Relaxed structures from a DFT study of the etch step (*O)Si(CH3)3 + HBr(g) → (*O)SiBr(CH3)2 + CH4(g) (HBr replacing CH3) on α-cristobalite SiO2(101) with 2.4 OSiMe3 and 2.4 OH per nm²

They can include metastable forms and reference structures, such as a clean host or a free molecule. Learned potentials proposed many of the starting structures, and made any amorphous part.

A slab (BrC12H49O64Si36), relaxed in r2SCAN+rVV10 with the first 40 atoms held:
162
Lattice="12.8567 0 0 -2.0524 12.6918 0 0 0 27.5" pbc="T T F"
H 7.08 2.814 6
H 3.353 5.987 6
H -0.375 9.16 6
H 8.755 12.333 6
H 1.73 0.184 6.474
H 10.859 3.357 6.474
H 7.132 6.53 6.474
H 3.405 9.703 6.474
O 5.86 1.102 7.332
O 2.133 4.275 7.332
O 11.262 7.448 7.332
O 7.535 10.621 7.332
Si 6.589 2.542 7.355
Si 2.862 5.715 7.355
Si -0.866 8.888 7.355
Si 8.264 12.061 7.355
Si 2.254 0.295 7.843
O 9.267 0.518 7.773
Si 11.383 3.467 7.843
O 5.539 3.691 7.773
Si 7.656 6.64 7.843
O 1.812 6.864 7.773
Si 3.929 9.813 7.843
O 10.941 10.037 7.773
O 0 2.816 7.898
O 9.129 5.989 7.898
O 5.402 9.162 7.898
O 1.675 12.335 7.898
Si 5.232 0.017 8.345
O 2.383 1.84 8.29
Si 1.505 3.19 8.345
O 11.512 5.013 8.29
Si 10.634 6.363 8.345
O 7.785 8.186 8.29
Si 6.907 9.536 8.345
O 4.058 11.358 8.29
O 7.806 2.577 8.414
O 4.078 5.75 8.414
O 0.351 8.923 8.414
O 9.481 12.096 8.414
Si 9.103 1.723 8.835
Si 5.377 4.891 8.848
Si 1.648 8.069 8.839
O 10.41 2.671 8.866
O 6.682 5.845 8.866
O 2.957 9.015 8.866
Si 10.778 11.235 8.854
O -0.774 12.19 8.865
O 5.278 0.635 9.836
O 1.522 3.802 9.849
O 10.681 6.999 9.828
O 6.936 10.149 9.848
O 8.877 1.124 10.309
O 5.185 4.298 10.338
O 1.424 7.487 10.324
O 10.586 10.641 10.344
O 9.595 5.075 11.219
O 2.109 11.415 11.24
Si 4.831 0.193 11.321
O 0.475 1.893 11.297
Si 10.241 6.556 11.315
O 5.864 8.233 11.263
Si 6.503 9.716 11.343
Si 1.113 3.376 11.355
O 11.087 0.574 11.655
O 3.623 6.934 11.67
Si 9.593 1.166 11.751
O 7.367 3.775 11.76
Si 5.855 4.331 11.809
Si 2.129 7.531 11.773
O -0.116 10.099 11.795
Si -1.624 10.673 11.83
O 3.726 1.229 11.876
O 9.132 7.581 11.878
O 5.395 10.733 11.94
O 0.013 4.391 11.97
O 6.101 0.24 12.313
Si 12.542 0.886 12.292
O 9.687 2.678 12.325
O 2.4 3.436 12.328
Si 8.874 4.073 12.268
O 11.519 6.603 12.296
Si 5.09 7.234 12.275
Si 1.384 10.428 12.305
O 5.9 5.842 12.397
O 2.206 9.035 12.37
O 7.761 9.758 12.351
O -1.556 12.187 12.402
O 8.716 0.255 12.74
Si 3.626 2.517 12.848
O 4.983 3.394 12.789
O 1.267 6.606 12.765
O 10.337 9.756 12.81
Si -0.093 5.74 12.859
Si 8.996 8.855 12.872
Si 5.308 12.073 12.85
O 12.442 1.49 13.793
O 8.939 4.676 13.771
O 5.022 7.847 13.777
O 1.428 11.06 13.799
H 12.048 2.36 13.909
H 4.684 8.742 13.887
H 1.082 11.948 13.932
H 8.481 5.502 13.956
O 3.373 1.993 14.346
O -0.309 5.389 14.414
O 8.741 8.315 14.357
O 5.13 11.7 14.402
H -0.009 8.473 14.482
H 7.613 2.141 14.638
H 11.146 8.183 14.847
H 5.929 1.721 14.954
H 3.815 4.969 15.234
C -0.701 8.11 15.247
H 9.864 0.339 15.272
H 6.794 6.078 15.284
H 6.498 9.958 15.278
C 6.937 1.686 15.369
H 0.906 3.604 15.412
H 2.195 6.848 15.627
H 5.209 3.991 15.69
Si -0.23 6.384 15.752
Si 5.423 12.636 15.759
Si 3.156 2.648 15.864
C 4.169 4.212 15.939
Si 8.062 8.118 15.859
H 0.81 1.964 16.05
C 1.34 2.915 16.136
H 8.326 5.611 16.062
C 7.522 6.348 16.057
H 5.656 8.621 16.057
H -0.625 8.796 16.094
C 6.573 9.208 16.065
C 7.247 12.69 16.144
H 6.963 2.315 16.262
C 1.514 6.498 16.408
H 7.659 11.733 16.461
H 10.483 5.549 16.652
H 1.889 5.557 16.808
H 3.389 11.74 16.82
H 9.476 0.72 16.948
H 4.155 4.649 16.941
H 3.307 0.433 16.951
C 11.513 5.594 17.011
H 6.996 6.261 17.013
H 9.657 9.624 16.992
H 6.627 9.726 17.023
H 4.829 1.31 17.127
C 3.747 1.418 17.123
H 1.161 3.311 17.139
C 9.319 8.596 17.145
C 4.43 11.858 17.125
H 11.84 4.567 17.195
H 1.51 7.239 17.214
H 10.196 7.952 17.151
H 4.814 10.869 17.373
H 3.715 7.027 17.601
H 11.52 6.124 17.966
H 4.448 12.463 18.035
H 3.441 1.742 18.122
H 8.855 8.542 18.133
Br 4.466 7.302 18.78

A slab (BrC12H49O64Si36), relaxed in r2SCAN+rVV10 with the first 40 atoms held:
162
Lattice="12.8567 0 0 -2.0524 12.6918 0 0 0 27.5" pbc="T T F"
H 7.08 2.814 6
H 3.353 5.987 6
H -0.375 9.16 6
H 8.755 12.333 6
H 1.73 0.184 6.474
H 10.859 3.357 6.474
H 7.132 6.53 6.474
H 3.405 9.703 6.474
O 5.86 1.102 7.332
O 2.133 4.275 7.332
O 11.262 7.448 7.332
O 7.535 10.621 7.332
Si 6.589 2.542 7.355
Si 2.862 5.715 7.355
Si -0.866 8.888 7.355
Si 8.264 12.061 7.355
Si 2.254 0.295 7.843
O 9.267 0.518 7.773
Si 11.383 3.467 7.843
O 5.539 3.691 7.773
Si 7.656 6.64 7.843
O 1.812 6.864 7.773
Si 3.929 9.813 7.843
O 10.941 10.037 7.773
O 0 2.816 7.898
O 9.129 5.989 7.898
O 5.402 9.162 7.898
O 1.675 12.335 7.898
Si 5.232 0.017 8.345
O 2.383 1.84 8.29
Si 1.505 3.19 8.345
O 11.512 5.013 8.29
Si 10.634 6.363 8.345
O 7.785 8.186 8.29
Si 6.907 9.536 8.345
O 4.058 11.358 8.29
O 7.806 2.577 8.414
O 4.078 5.75 8.414
O 0.351 8.923 8.414
O 9.481 12.096 8.414
Si 9.103 1.723 8.834
Si 5.377 4.891 8.848
Si 1.648 8.069 8.839
O 10.41 2.671 8.866
O 6.681 5.845 8.866
O 2.957 9.016 8.865
Si 10.778 11.235 8.854
O -0.774 12.19 8.865
O 5.279 0.635 9.835
O 1.522 3.802 9.849
O 10.681 6.998 9.828
O 6.935 10.149 9.848
O 8.877 1.125 10.31
O 5.184 4.297 10.337
O 1.425 7.487 10.324
O 10.585 10.641 10.344
O 9.593 5.075 11.217
O 2.109 11.416 11.24
Si 4.831 0.195 11.321
O 0.475 1.894 11.297
Si 10.239 6.555 11.314
O 5.86 8.235 11.264
Si 6.502 9.717 11.344
Si 1.113 3.376 11.354
O 11.086 0.575 11.654
O 3.621 6.934 11.675
Si 9.592 1.168 11.752
O 7.365 3.772 11.759
Si 5.854 4.331 11.809
Si 2.128 7.531 11.774
O -0.116 10.099 11.794
Si -1.625 10.673 11.829
O 3.726 1.232 11.874
O 9.13 7.58 11.878
O 5.395 10.734 11.942
O 0.012 4.392 11.968
O 6.1 0.241 12.314
Si 12.542 0.886 12.291
O 9.686 2.679 12.327
O 2.399 3.437 12.329
Si 8.871 4.073 12.268
O 11.516 6.602 12.297
Si 5.09 7.234 12.276
Si 1.384 10.429 12.305
O 5.901 5.843 12.395
O 2.205 9.036 12.37
O 7.759 9.758 12.352
O -1.557 12.187 12.401
O 8.715 0.256 12.74
Si 3.625 2.518 12.847
O 4.982 3.397 12.79
O 1.264 6.607 12.765
O 10.337 9.755 12.809
Si -0.095 5.74 12.859
Si 8.995 8.854 12.872
Si 5.308 12.074 12.851
O 12.441 1.49 13.793
O 8.932 4.679 13.769
O 5.025 7.845 13.779
O 1.425 11.062 13.798
H 12.047 2.36 13.909
H 8.472 5.505 13.95
H 4.691 8.741 13.891
H 1.079 11.951 13.93
O 3.372 1.99 14.344
O -0.31 5.388 14.414
O 8.742 8.316 14.357
O 5.131 11.703 14.404
H -0.012 8.471 14.477
H 7.61 2.147 14.636
H 11.145 8.18 14.848
H 5.927 1.723 14.955
C -0.701 8.108 15.246
H 9.867 0.343 15.265
H 3.811 4.962 15.25
H 6.787 6.084 15.304
H 6.505 9.962 15.27
C 6.937 1.691 15.368
H 0.904 3.599 15.408
H 2.201 6.844 15.623
H 5.206 3.986 15.707
Si -0.227 6.384 15.752
Si 5.426 12.642 15.759
Si 3.152 2.638 15.864
Si 8.064 8.124 15.86
H 0.804 1.959 16.049
C 4.164 4.201 15.952
C 9.303 0.009 16.14
C 1.336 2.909 16.133
H 8.331 5.618 16.056
C 7.526 6.353 16.066
H 5.658 8.634 16.061
H -0.623 8.796 16.091
C 6.578 9.218 16.062
H 6.962 2.321 16.261
C 1.518 6.498 16.406
H 7.664 11.746 16.463
H 10.488 5.553 16.661
H 1.891 5.559 16.81
H 3.399 11.744 16.831
H 3.3 0.417 16.936
H 9.481 0.736 16.938
H 4.142 4.63 16.956
C 11.519 5.596 17.015
H 7.017 6.265 17.031
H 9.672 9.628 16.982
H 6.637 9.743 17.017
H 4.82 1.294 17.127
C 3.738 1.401 17.119
H 1.157 3.308 17.135
C 9.324 8.604 17.143
C 4.44 11.868 17.131
H 11.846 4.569 17.198
H 1.516 7.243 17.208
H 10.194 7.952 17.158
H 4.829 10.881 17.383
H 3.767 7.007 17.568
H 11.533 6.127 17.969
H 4.46 12.477 18.038
H 3.426 1.717 18.118
H 8.857 8.564 18.132
Br 4.49 7.255 18.77

A slab (BrC12H49O64Si36), relaxed in r2SCAN+rVV10 with the first 40 atoms held:
162
Lattice="12.8567 0 0 -2.0524 12.6918 0 0 0 27.5" pbc="T T F"
H 7.08 2.814 6
H 3.353 5.987 6
H -0.375 9.16 6
H 8.755 12.333 6
H 1.73 0.184 6.474
H 10.859 3.357 6.474
H 7.132 6.53 6.474
H 3.405 9.703 6.474
O 5.86 1.102 7.332
O 2.133 4.275 7.332
O 11.262 7.448 7.332
O 7.535 10.621 7.332
Si 6.589 2.542 7.355
Si 2.862 5.715 7.355
Si -0.866 8.888 7.355
Si 8.264 12.061 7.355
Si 2.254 0.295 7.843
O 9.267 0.518 7.773
Si 11.383 3.467 7.843
O 5.539 3.691 7.773
Si 7.656 6.64 7.843
O 1.812 6.864 7.773
Si 3.929 9.813 7.843
O 10.941 10.037 7.773
O 0 2.816 7.898
O 9.129 5.989 7.898
O 5.402 9.162 7.898
O 1.675 12.335 7.898
Si 5.232 0.017 8.345
O 2.383 1.84 8.29
Si 1.505 3.19 8.345
O 11.512 5.013 8.29
Si 10.634 6.363 8.345
O 7.785 8.186 8.29
Si 6.907 9.536 8.345
O 4.058 11.358 8.29
O 7.806 2.577 8.414
O 4.078 5.75 8.414
O 0.351 8.923 8.414
O 9.481 12.096 8.414
Si 9.105 1.722 8.844
Si 5.377 4.893 8.845
Si 1.647 8.067 8.834
Si 10.781 11.236 8.846
O 10.412 2.672 8.864
O 6.682 5.846 8.864
O 2.955 9.015 8.866
O -0.776 12.196 8.866
O 5.266 0.637 9.841
O 10.664 6.993 9.832
O 6.928 10.166 9.837
O 1.517 3.796 9.854
O 8.917 1.139 10.335
O 5.192 4.292 10.328
O 1.416 7.448 10.301
O 10.608 10.621 10.328
O 5.949 8.192 11.239
O 2.185 11.381 11.232
Si 4.878 0.168 11.341
O 0.555 1.871 11.342
O 9.735 5.01 11.273
Si 10.322 6.514 11.333
Si 6.555 9.685 11.334
Si 1.183 3.362 11.375
O 3.69 6.892 11.527
O 11.133 0.619 11.698
O 7.431 3.803 11.667
Si 2.2 7.479 11.708
O -0.047 10.075 11.748
Si 9.613 1.157 11.79
Si 5.909 4.319 11.776
Si -1.562 10.625 11.792
O 3.782 1.167 11.98
O 9.19 7.471 11.977
O 5.451 10.66 11.997
O 0.089 4.342 12.056
O 11.652 6.61 12.236
Si 5.12 7.203 12.218
O 6.187 0.204 12.285
Si 12.61 0.847 12.295
O 2.506 3.423 12.292
Si 8.898 4.067 12.295
O 2.302 8.988 12.278
O 7.869 9.733 12.262
Si 1.458 10.37 12.269
O 9.654 2.645 12.429
O 5.932 5.819 12.388
O -1.523 12.133 12.385
O 1.39 6.555 12.743
O 8.782 0.175 12.75
O 5.091 3.337 12.753
O 10.429 9.678 12.762
Si 3.709 2.509 12.879
Si 0 5.742 12.871
Si 9.061 8.822 12.859
Si 5.358 12.02 12.874
O 4.946 7.835 13.7
O 12.586 1.376 13.848
O 8.851 4.712 13.783
H 4.504 8.687 13.768
O 1.536 10.945 13.773
H 8.51 5.608 13.879
H 12.274 2.264 14.051
H 0.815 11.443 14.179
H -0.049 8.516 14.27
O 3.456 2.142 14.423
O -0.255 5.485 14.435
O 8.749 8.397 14.379
O 5.144 11.655 14.423
H 6.086 1.947 14.63
H 3.779 5.239 14.742
H 7.85 11.495 14.745
H 7.843 1.86 14.768
H 11.148 8.286 14.819
H 9.581 11.132 14.778
H 0.571 0.343 15.042
C -0.667 8.229 15.125
C 6.902 1.659 15.291
H 0.953 3.793 15.338
H 5.245 4.431 15.294
C 8.65 11.055 15.343
C 4.204 4.642 15.553
H 2.242 7.043 15.57
H 5.861 9.454 15.589
Si -0.173 6.545 15.73
Si 3.284 3.043 15.819
Si 8.333 9.266 15.752
Si 4.81 12.554 15.793
H -0.497 8.981 15.899
Br -0.743 12.134 15.914
H 2.351 12.273 15.856
H 6.357 7.811 15.982
C 1.463 3.249 16.132
H 1.004 2.266 16.242
H 6.885 2.32 16.16
C 6.566 8.865 16.175
H 8.775 11.653 16.246
H 3.197 10.805 16.331
H 4.203 5.265 16.45
C 1.564 6.736 16.37
C 3.196 11.894 16.43
H 10.539 5.708 16.6
H 9.09 0.169 16.845
H 1.975 5.844 16.838
C 11.546 5.821 17.008
H 1.292 3.786 17.068
H 1.563 7.534 17.118
H 10.443 8.963 17.054
C 6.111 12.351 17.109
C 9.389 8.722 17.183
H 6.373 9.056 17.234
H 5.026 1.945 17.25
C 3.962 2.164 17.309
H 11.895 4.83 17.307
H 6.342 11.313 17.348
H 9.299 7.65 17.363
H 3.426 1.234 17.5
H 3.039 12.141 17.481
H 11.486 6.444 17.902
H 7.779 0.13 18.02
H 9.037 9.236 18.082
H 3.805 2.819 18.171

A slab (BrC12H49O64Si36), relaxed in r2SCAN+rVV10 with the first 40 atoms held:
162
Lattice="12.8567 0 0 -2.0524 12.6918 0 0 0 27.5" pbc="T T F"
H 7.08 2.814 6
H 3.353 5.987 6
H -0.375 9.16 6
H 8.755 12.333 6
H 1.73 0.184 6.474
H 10.859 3.357 6.474
H 7.132 6.53 6.474
H 3.405 9.703 6.474
O 5.86 1.102 7.332
O 2.133 4.275 7.332
O 11.262 7.448 7.332
O 7.535 10.621 7.332
Si 6.589 2.542 7.355
Si 2.862 5.715 7.355
Si -0.866 8.888 7.355
Si 8.264 12.061 7.355
Si 2.254 0.295 7.843
O 9.267 0.518 7.773
Si 11.383 3.467 7.843
O 5.539 3.691 7.773
Si 7.656 6.64 7.843
O 1.812 6.864 7.773
Si 3.929 9.813 7.843
O 10.941 10.037 7.773
O 0 2.816 7.898
O 9.129 5.989 7.898
O 5.402 9.162 7.898
O 1.675 12.335 7.898
Si 5.232 0.017 8.345
O 2.383 1.84 8.29
Si 1.505 3.19 8.345
O 11.512 5.013 8.29
Si 10.634 6.363 8.345
O 7.785 8.186 8.29
Si 6.907 9.536 8.345
O 4.058 11.358 8.29
O 7.806 2.577 8.414
O 4.078 5.75 8.414
O 0.351 8.923 8.414
O 9.481 12.096 8.414
Si 9.103 1.724 8.838
Si 1.649 8.068 8.836
Si 10.779 11.238 8.846
O 10.412 2.67 8.865
Si 5.376 4.889 8.855
O 6.681 5.845 8.865
O 2.956 9.017 8.866
O -0.773 12.19 8.866
O 5.275 0.651 9.829
O 1.543 3.803 9.845
O 10.686 6.979 9.837
O 6.913 10.145 9.854
O 8.881 1.14 10.321
O 5.187 4.299 10.347
O 1.425 7.469 10.311
O 10.579 10.64 10.332
O 0.489 1.866 11.249
O 9.58 5.049 11.227
O 2.168 11.403 11.223
Si 4.855 0.197 11.319
Si 1.114 3.353 11.336
Si 10.246 6.521 11.32
O 5.891 8.225 11.306
Si 6.526 9.71 11.364
O 11.094 0.593 11.652
O 3.637 6.92 11.654
O -0.076 10.115 11.716
Si 9.596 1.176 11.765
O 7.345 3.757 11.791
Si 5.834 4.323 11.832
Si 2.137 7.5 11.755
Si -1.589 10.666 11.794
O 3.742 1.209 11.902
O -0.003 4.361 11.928
O 9.137 7.547 11.886
O 5.428 10.706 12.018
O 6.144 0.246 12.284
Si 12.561 0.878 12.264
O 2.374 3.401 12.341
Si 8.849 4.075 12.3
O 11.515 6.562 12.313
Si 5.089 7.226 12.298
O 2.221 9.008 12.342
O 7.828 9.765 12.319
Si 1.418 10.408 12.26
O 9.66 2.677 12.374
O 5.892 5.832 12.421
O -1.548 12.172 12.39
O 8.75 0.233 12.75
O 1.269 6.572 12.737
O 4.946 3.395 12.807
Si -0.085 5.695 12.845
Si 9.051 8.846 12.843
O 10.413 9.714 12.773
Si 3.602 2.498 12.877
Si 5.326 12.08 12.875
O 12.496 1.49 13.765
O 8.899 4.719 13.788
O 4.978 7.844 13.796
O 1.444 11.016 13.762
H 12.13 2.372 13.888
H 8.554 5.608 13.915
H 4.605 8.728 13.879
H 1.02 11.865 13.922
H 7.511 2.185 14.344
O 8.811 8.336 14.348
O 3.331 1.978 14.365
O -0.26 5.299 14.391
O 5.107 11.79 14.442
H 0.241 8.424 14.672
H 5.841 1.917 14.835
H 11.4 8.041 14.966
C 6.875 1.859 15.171
H 9.368 11.298 15.162
H 2.436 6.55 15.315
H 9.808 0.481 15.376
H 0.982 3.47 15.413
C -0.452 7.975 15.389
H 6.382 10.017 15.378
H -0.419 12.328 15.599
Si 7.376 0.157 15.725
H 10.715 10.293 15.694
Si 0.034 6.214 15.762
Si 2.765 1.804 15.914
Si 8.622 9.023 15.855
C 9.676 10.559 15.905
H 7.009 2.586 15.976
H 6.286 8.369 16.002
H 0.314 1.999 16.111
C 6.806 9.326 16.107
H 1.259 12.035 16.092
C 9.166 0.235 16.225
C 1.151 2.696 16.161
C 1.851 6.198 16.169
C 0.398 12.688 16.232
H -0.42 8.59 16.293
H 2.224 5.215 16.455
H 7.47 11.996 16.664
H 4.297 3.528 16.804
H 10.811 5.38 16.781
H 9.645 11.042 16.884
H 3.243 12.129 16.877
H 9.293 1.024 16.972
H 8.699 6.822 16.976
H 2.043 6.879 17.003
H 4.951 1.92 17.109
C 4.033 2.505 17.083
H 1.144 3.17 17.144
C 11.852 5.447 17.099
H 10.248 7.654 17.144
C 9.169 7.796 17.136
H 6.618 9.72 17.109
C 4.303 12.184 17.128
H -0.662 4.435 17.319
H 0.063 12.57 17.267
H 4.63 11.178 17.397
H 4.558 8.349 17.51
H 6.458 0.118 18.018
H -0.969 6.024 18.025
H 3.623 2.531 18.096
H 8.869 8.142 18.128
Br 4.143 8.307 18.869

A slab (BrC11H45O64Si36), relaxed in r2SCAN+rVV10 with the first 40 atoms held:
157
Lattice="12.8567 0 0 -2.0524 12.6918 0 0 0 27.5" pbc="T T F"
H 7.08 2.814 6
H 3.353 5.987 6
H -0.375 9.16 6
H 8.755 12.333 6
H 1.73 0.184 6.474
H 10.859 3.357 6.474
H 7.132 6.53 6.474
H 3.405 9.703 6.474
O 5.86 1.102 7.332
O 2.133 4.275 7.332
O 11.262 7.448 7.332
O 7.535 10.621 7.332
Si 6.589 2.542 7.355
Si 2.862 5.715 7.355
Si -0.866 8.888 7.355
Si 8.264 12.061 7.355
Si 2.254 0.295 7.843
O 9.267 0.518 7.773
Si 11.383 3.467 7.843
O 5.539 3.691 7.773
Si 7.656 6.64 7.843
O 1.812 6.864 7.773
Si 3.929 9.813 7.843
O 10.941 10.037 7.773
O 0 2.816 7.898
O 9.129 5.989 7.898
O 5.402 9.162 7.898
O 1.675 12.335 7.898
Si 5.232 0.017 8.345
O 2.383 1.84 8.29
Si 1.505 3.19 8.345
O 11.512 5.013 8.29
Si 10.634 6.363 8.345
O 7.785 8.186 8.29
Si 6.907 9.536 8.345
O 4.058 11.358 8.29
O 7.806 2.577 8.414
O 4.078 5.75 8.414
O 0.351 8.923 8.414
O 9.481 12.096 8.414
Si 9.102 1.721 8.833
Si 1.648 8.069 8.837
O 10.409 2.671 8.866
Si 5.379 4.891 8.851
O 6.681 5.848 8.864
O 2.957 9.015 8.866
Si 10.779 11.236 8.852
O -0.774 12.191 8.865
O 5.282 0.639 9.834
O 1.516 3.806 9.849
O 10.666 6.993 9.832
O 6.937 10.156 9.844
O 8.876 1.093 10.296
O 5.214 4.295 10.342
O 1.413 7.492 10.321
O 10.594 10.641 10.344
O 2.123 11.415 11.234
Si 4.837 0.196 11.32
O 0.452 1.908 11.29
O 9.594 5.09 11.265
Si 10.248 6.564 11.332
O 5.884 8.234 11.263
Si 6.504 9.722 11.338
Si 1.106 3.384 11.357
O 11.094 0.531 11.64
O 3.631 6.943 11.625
Si 9.605 1.144 11.73
O 7.38 3.783 11.821
Si 5.866 4.336 11.824
Si 2.137 7.531 11.759
O -0.103 10.099 11.79
Si -1.604 10.688 11.823
O 3.728 1.224 11.878
O 9.151 7.602 11.907
O 5.394 10.736 11.934
O 0.015 4.4 11.988
O 6.107 0.244 12.314
Si 12.54 0.884 12.281
O 9.725 2.662 12.261
O 2.397 3.428 12.324
Si 8.902 4.053 12.303
O 11.542 6.626 12.289
Si 5.086 7.239 12.262
O 7.768 9.784 12.34
Si 1.399 10.428 12.299
O 5.891 5.85 12.403
O 2.22 9.035 12.363
O -1.523 12.204 12.386
O 8.723 0.255 12.739
Si 3.626 2.516 12.847
O 4.982 3.394 12.786
O 1.291 6.603 12.758
O 10.348 9.792 12.816
Si 5.314 12.075 12.846
Si -0.081 5.757 12.869
Si 9.008 8.895 12.862
O 12.421 1.478 13.785
O 9.049 4.555 13.826
O 4.971 7.876 13.751
H 4.556 8.742 13.826
O 1.443 11.063 13.792
H 12.015 2.342 13.904
H 1.093 11.95 13.923
H 8.48 5.217 14.237
O 3.378 1.994 14.347
O -0.297 5.442 14.43
O 8.737 8.411 14.375
H 0.035 8.521 14.394
O 5.138 11.692 14.397
H 7.667 2.127 14.657
H 11.208 8.251 14.832
H 5.967 1.744 14.936
H 3.858 4.981 15.145
C -0.625 8.186 15.198
H 9.876 0.166 15.338
C 6.966 1.685 15.37
H 0.915 3.642 15.372
H 6.381 9.959 15.399
H 2.292 6.85 15.494
H 5.233 4.005 15.648
Si -0.142 6.472 15.74
Si 3.166 2.693 15.849
Si 5.4 12.623 15.763
C 4.193 4.246 15.88
Si 8.144 8.312 15.887
H 0.821 2.014 16.043
H 5.699 8.429 15.951
H -0.51 8.901 16.017
C 1.35 2.967 16.11
C 6.511 9.136 16.102
C 7.212 12.613 16.21
H 6.987 2.309 16.267
Br 7.741 6.132 16.33
C 1.626 6.565 16.311
H 7.556 11.659 16.61
H 1.988 5.629 16.733
H 10.585 5.72 16.757
H 3.31 11.782 16.756
H 4.175 4.731 16.859
H 9.721 9.91 16.861
H 3.295 0.506 16.999
H 9.459 0.686 16.967
H 4.83 1.369 17.138
C 3.749 1.49 17.139
H 1.166 3.385 17.103
C 11.629 5.763 17.07
H 1.71 7.334 17.085
H 10.287 8.255 17.117
C 9.405 8.892 17.107
H 6.448 9.531 17.118
C 4.347 11.854 17.089
H 11.944 4.742 17.3
H 4.687 10.844 17.319
H 11.687 6.344 17.994
H 4.364 12.434 18.014
H 3.455 1.847 18.13
H 8.973 8.898 18.109

A slab (BrC11H45O64Si36), relaxed in r2SCAN+rVV10 with the first 40 atoms held:
157
Lattice="12.8567 0 0 -2.0524 12.6918 0 0 0 27.5" pbc="T T F"
H 7.08 2.814 6
H 3.353 5.987 6
H -0.375 9.16 6
H 8.755 12.333 6
H 1.73 0.184 6.474
H 10.859 3.357 6.474
H 7.132 6.53 6.474
H 3.405 9.703 6.474
O 5.86 1.102 7.332
O 2.133 4.275 7.332
O 11.262 7.448 7.332
O 7.535 10.621 7.332
Si 6.589 2.542 7.355
Si 2.862 5.715 7.355
Si -0.866 8.888 7.355
Si 8.264 12.061 7.355
Si 2.254 0.295 7.843
O 9.267 0.518 7.773
Si 11.383 3.467 7.843
O 5.539 3.691 7.773
Si 7.656 6.64 7.843
O 1.812 6.864 7.773
Si 3.929 9.813 7.843
O 10.941 10.037 7.773
O 0 2.816 7.898
O 9.129 5.989 7.898
O 5.402 9.162 7.898
O 1.675 12.335 7.898
Si 5.232 0.017 8.345
O 2.383 1.84 8.29
Si 1.505 3.19 8.345
O 11.512 5.013 8.29
Si 10.634 6.363 8.345
O 7.785 8.186 8.29
Si 6.907 9.536 8.345
O 4.058 11.358 8.29
O 7.806 2.577 8.414
O 4.078 5.75 8.414
O 0.351 8.923 8.414
O 9.481 12.096 8.414
Si 9.102 1.723 8.83
Si 5.378 4.89 8.846
Si 1.649 8.067 8.843
Si 10.779 11.237 8.849
O 10.409 2.672 8.867
O 6.679 5.849 8.867
O 2.956 9.017 8.865
O -0.774 12.193 8.866
O 5.289 0.649 9.829
O 1.53 3.821 9.839
O 10.684 6.998 9.829
O 6.901 10.132 9.86
O 8.873 1.112 10.298
O 5.208 4.263 10.325
O 1.439 7.481 10.328
O 10.591 10.649 10.341
O 9.529 5.143 11.25
Si 4.844 0.236 11.322
O 0.443 1.94 11.275
Si 1.097 3.414 11.342
Si 10.227 6.596 11.322
O 2.148 11.448 11.264
O 5.824 8.31 11.405
Si 6.482 9.782 11.385
O 11.092 0.551 11.62
Si 9.618 1.195 11.722
O 3.623 6.931 11.705
O 3.718 1.268 11.847
O 7.373 3.728 11.81
Si 5.869 4.315 11.798
Si 2.133 7.545 11.786
O -0.087 10.134 11.765
Si -1.587 10.718 11.809
O 0.002 4.445 11.933
O 9.143 7.669 11.852
O 5.425 10.849 11.978
O 9.774 2.724 12.226
O 6.103 0.331 12.324
Si 12.536 0.907 12.259
O 2.372 3.462 12.33
Si 8.885 4.073 12.281
O 5.948 5.843 12.325
O 11.494 6.634 12.318
Si 5.085 7.213 12.33
O 7.78 9.847 12.35
Si 1.408 10.45 12.307
O 2.213 9.054 12.354
O -1.515 12.237 12.364
O 8.727 0.368 12.768
Si 3.604 2.543 12.833
O 4.957 3.43 12.791
O 1.248 6.644 12.782
Si 9.025 8.945 12.829
O 10.373 9.826 12.815
Si -0.106 5.77 12.859
Si 5.317 12.186 12.885
O 12.402 1.499 13.763
O 8.994 4.592 13.809
O 1.41 11.072 13.805
H 11.967 2.35 13.877
O 4.96 7.742 13.858
H 1.098 11.975 13.924
H 8.371 5.233 14.17
O 3.342 2 14.326
O 8.791 8.418 14.34
O -0.32 5.37 14.402
H 7.529 2.379 14.55
H 5.318 7.165 14.543
O 5.145 11.903 14.458
H 0.062 8.418 14.635
H 11.176 8.205 14.801
H 5.869 1.903 14.909
H 3.484 5.013 15.073
H 9.928 0.32 15.184
H 5.874 9.368 15.175
C 6.884 1.925 15.307
C -0.727 8.065 15.306
H 0.746 3.481 15.413
H 4.978 4.183 15.52
Si 7.503 0.225 15.748
H 7.036 10.561 15.744
Si 3.065 2.686 15.821
C 3.934 4.335 15.804
Si -0.378 6.3 15.786
Si 8.065 8.389 15.789
C 6.658 9.552 15.906
H 0.782 1.809 15.97
Br 7.184 6.3 16.035
H 2.045 6.722 16.013
C 9.337 0.38 16.1
C 1.234 2.793 16.104
H 6.901 2.586 16.179
H -0.706 8.718 16.182
H 10.209 5.477 16.359
H 9.529 1.364 16.539
C 1.262 6.325 16.663
H 3.914 4.833 16.775
C 11.187 5.481 16.846
H 7.662 12.327 16.802
H 6.226 9.501 16.907
H 3.431 0.535 16.977
H 11.474 4.439 17.005
H 1.577 5.349 17.026
H 3.532 11.939 16.966
C 3.77 1.564 17.123
H 4.857 1.563 17.135
H 1.026 3.125 17.124
H 9.741 9.608 17.064
H 10.064 7.873 17.151
C 9.277 8.622 17.159
C 4.566 12.182 17.212
H 1.185 6.995 17.525
H 5.056 11.265 17.539
H 11.085 5.948 17.829
H 6.613 0.182 18.057
H 3.423 1.886 18.108
H 8.762 8.575 18.12
